Relaxed surfaces of Re3C2W (P3m1)

Miller indices refer to the conventional cell with roughly a = 2.9 Å, c = 9.9 Å. A slab's termination, or an adsorbate's site, needn't be the most stable one. Unless it was free, the lattice is the bulk crystal's, which may come from another functional.

A (10-10) slab (10 C, 15 Re and 5 W atoms), relaxed in r2SCAN with the first 12 atoms held:
30
Lattice="2.8537 0 0 0 9.988 0 0 0 25.4493" pbc="T T F"
C 0 1.371 10.665
Re 0 4.928 10.665
W 0 7.744 10.665
Re 0 0.019 12.313
Re 0 2.812 12.313
C 0 6.317 12.313
C 1.427 1.371 13.137
Re 1.427 4.928 13.137
W 1.427 7.744 13.137
Re 1.427 0.019 14.784
Re 1.427 2.812 14.784
C 1.427 6.317 14.784
Re 0 2.802 7.535
C 0 6.263 7.558
Re 0 9.949 7.584
C 1.427 1.372 7.976
W 1.427 7.674 8.101
Re 1.427 4.929 8.204
Re 1.427 0.001 9.825
Re 1.427 2.794 9.836
C 1.427 6.322 9.864
C 0 1.384 15.556
Re 0 4.942 15.62
W 0 7.748 15.623
Re 0 2.797 17.242
Re 0 0.042 17.271
C 0 6.335 17.326
C 1.427 1.373 17.845
Re 1.427 4.924 17.956
W 1.427 7.767 18.011

A (0001) slab (8 C, 12 Re and 4 W atoms), relaxed in r2SCAN with the first 14 atoms held:
24
Lattice="2.8537 0 0 0 4.9428 0 0 0 34.716" pbc="T T F"
C 0 0 12.316
C 1.427 2.471 12.316
W 0 1.648 13.742
W 1.427 4.119 13.742
Re 0 0 16.006
Re 1.427 2.471 16.006
C 0 1.648 17.358
C 1.427 4.119 17.358
Re 0 0 18.799
Re 1.427 2.471 18.799
Re 0 1.648 20.915
Re 1.427 4.119 20.915
C 0 0 22.304
C 1.427 2.471 22.304
C 1.427 4.003 7.754
Re 0 0.021 8.745
Re 1.427 2.414 8.844
Re 0 1.663 10.942
Re 1.427 4.097 10.928
W 0 1.639 23.744
W 1.427 4.138 23.727
Re 0 4.795 25.895
Re 1.427 2.422 26.041
C 0 1.431 27.006

A (10-11) slab (10 C, 15 Re and 5 W atoms), relaxed in r2SCAN with the first 10 atoms held:
30
Lattice="2.8537 0 0 1.4268 10.2892 0 0 0 26.3468" pbc="T T F"
Re 2.854 1.542 11.326
C 2.854 10.235 11.78
C 2.854 4.945 12.168
Re 1.427 3.399 12.634
Re 2.854 8.527 13.054
W 1.427 6.132 13.31
Re 1.427 0.949 13.725
C 1.427 9.642 14.179
C 1.427 4.352 14.567
Re 2.854 2.805 15.033
C 2.854 5.956 7.56
Re 1.427 4.582 7.926
W 1.427 7.296 8.421
Re 2.854 9.638 8.404
Re 1.427 2.135 8.981
C 2.854 0.581 9.269
C 1.427 5.495 9.781
Re 2.854 3.976 10.267
Re 1.427 9.116 10.627
W 2.854 6.733 10.886
Re 1.427 7.918 15.465
W 2.854 5.521 15.74
Re 2.854 0.373 16.079
C 2.854 9.121 16.528
C 2.854 3.729 17.099
Re 1.427 2.178 17.394
Re 2.854 7.318 17.849
W 1.427 5.015 18.054
Re 2.854 9.996 18.405
C 1.427 8.597 18.747

A (01-11) slab (10 C, 15 Re and 5 W atoms), relaxed in r2SCAN with the first 10 atoms held:
30
Lattice="2.8537 0 0 -1.4268 10.2892 0 0 0 26.3238" pbc="T T F"
Re 1.427 0.612 11.282
C 0 2.122 11.757
C 0 7.32 12.168
W 1.427 8.902 12.625
Re 0 3.917 13.01
Re 1.427 6.169 13.301
Re 0 1.205 13.681
C 1.427 2.716 14.156
C 1.427 7.913 14.567
W 0 9.496 15.024
C 0 6.267 7.571
W 1.426 7.728 7.866
Re -0.001 2.776 8.365
Re 1.427 5.031 8.492
Re 1.427 10.22 8.924
C 1.426 1.474 9.232
C 1.427 6.78 9.78
W 0 8.342 10.259
Re 1.427 3.311 10.582
Re 0 5.589 10.882
Re 1.427 4.496 15.423
Re 0 6.782 15.721
Re 1.427 1.747 16.046
C 0 3.26 16.508
C 0 8.561 17.081
W 1.427 10.181 17.426
Re 0 5.094 17.798
Re 1.427 7.315 17.989
Re 0 2.418 18.393
C 1.427 3.789 18.712

A (10-12) slab (10 C, 15 Re and 5 W atoms), relaxed in r2SCAN with the first 10 atoms held:
30
Lattice="2.8537 0 0 0 11.1441 0 0 0 25.2363" pbc="T T F"
W 0 5.479 10.956
Re 1.427 7.872 11.221
C 0 3.47 11.8
Re 1.427 1.86 11.922
Re 1.427 10.376 12.46
C 0 8.719 12.559
W 1.427 4.383 13.171
Re 0 6.776 13.436
C 1.427 2.374 14.015
Re 0 0.763 14.137
Re 1.427 4.055 7.588
C 0 5.463 7.559
Re 1.427 1.315 8.131
C 0 10.947 8.225
W 1.427 6.604 8.692
Re 0 8.975 9.03
C 1.427 4.509 9.592
Re 0 2.921 9.743
Re 0 0.302 10.268
C 1.427 9.801 10.356
Re 0 9.292 14.669
C 1.427 7.659 14.788
W 0 3.284 15.408
Re 1.427 5.682 15.601
Re 1.427 10.801 16.317
C 0 1.229 16.369
Re 1.427 8.132 16.79
C 0 6.521 17.013
W 1.427 2.343 17.583
Re 0 4.526 17.68

A (20-23) slab (18 C, 27 Re and 9 W atoms), relaxed in r2SCAN with the first 24 atoms held:
54
Lattice="2.8537 0 0 1.4268 21.3075 0 0 0 25.3759" pbc="T T F"
Re 2.854 0.916 10.784
C 2.854 15.287 10.845
W 2.854 6.113 10.955
Re 1.427 8.521 10.971
Re 1.427 13.698 11.134
C 2.854 20.586 11.055
Re 1.427 11.14 11.943
C 2.854 4.203 12.004
W 1.427 16.337 12.114
Re 2.854 18.745 12.129
C 2.854 9.503 12.214
Re 1.427 2.614 12.293
Re 1.427 0.056 13.101
C 1.427 14.427 13.162
W 1.427 5.253 13.272
Re 2.854 7.661 13.288
C 1.427 19.727 13.372
Re 2.854 12.838 13.451
C 1.427 3.343 14.321
Re 2.854 10.28 14.259
W 2.854 15.477 14.431
Re 1.427 17.885 14.446
C 1.427 8.643 14.531
Re 2.854 1.754 14.61
C 2.854 5.717 7.56
Re 1.427 4.326 7.746
Re 1.427 1.682 8.565
W 1.427 6.962 8.579
C 1.427 16.009 8.718
C 2.853 0.183 8.808
Re 2.854 9.289 8.806
Re 2.853 14.596 8.906
C 1.427 4.998 9.699
Re 2.854 12.004 9.674
W 2.854 17.242 9.73
C 1.427 10.418 9.807
Re 1.427 19.633 9.827
Re 2.854 3.448 10.014
Re 1.427 20.532 15.373
W 2.854 4.394 15.613
Re 1.426 6.789 15.555
C 2.854 13.52 15.597
C 2.854 18.954 15.646
Re 1.427 11.94 15.735
Re 1.427 9.35 16.474
W 1.427 14.696 16.678
Re 2.854 17.016 16.749
C 2.854 2.459 16.793
Re 1.427 0.89 16.88
C 2.853 7.773 16.871
Re 2.854 19.615 17.609
Re 2.854 5.869 17.744
C 1.427 18.178 17.785
W 1.427 3.689 17.878

A (01-12) slab (10 C, 15 Re and 5 W atoms), relaxed in r2SCAN with the first 10 atoms held:
30
Lattice="2.8537 0 0 0 11.1441 0 0 0 25.1548" pbc="T T F"
Re 0 5.879 10.939
Re 1.427 3.616 11.14
C 0 7.854 11.8
W 1.427 9.498 11.906
Re 1.427 1.113 12.379
C 0 2.69 12.517
Re 1.427 6.975 13.154
Re 0 4.712 13.355
C 1.427 8.95 14.015
W 0 10.594 14.121
W 1.427 7.279 7.532
C 0 5.804 7.55
Re 1.427 10.101 8.019
C 0 0.438 8.188
Re 1.427 4.779 8.727
Re 0 2.49 8.966
C 1.427 6.81 9.594
W 0 8.444 9.72
Re 0 11.142 10.2
C 1.427 1.611 10.301
Re 0 2.182 14.601
C 1.427 3.776 14.741
Re 0 8.073 15.374
Re 1.427 5.79 15.532
W 1.427 0.617 16.316
C 0 10.128 16.366
Re 1.427 3.341 16.744
C 0 4.895 16.964
Re 1.427 9.038 17.505
Re 0 6.882 17.618
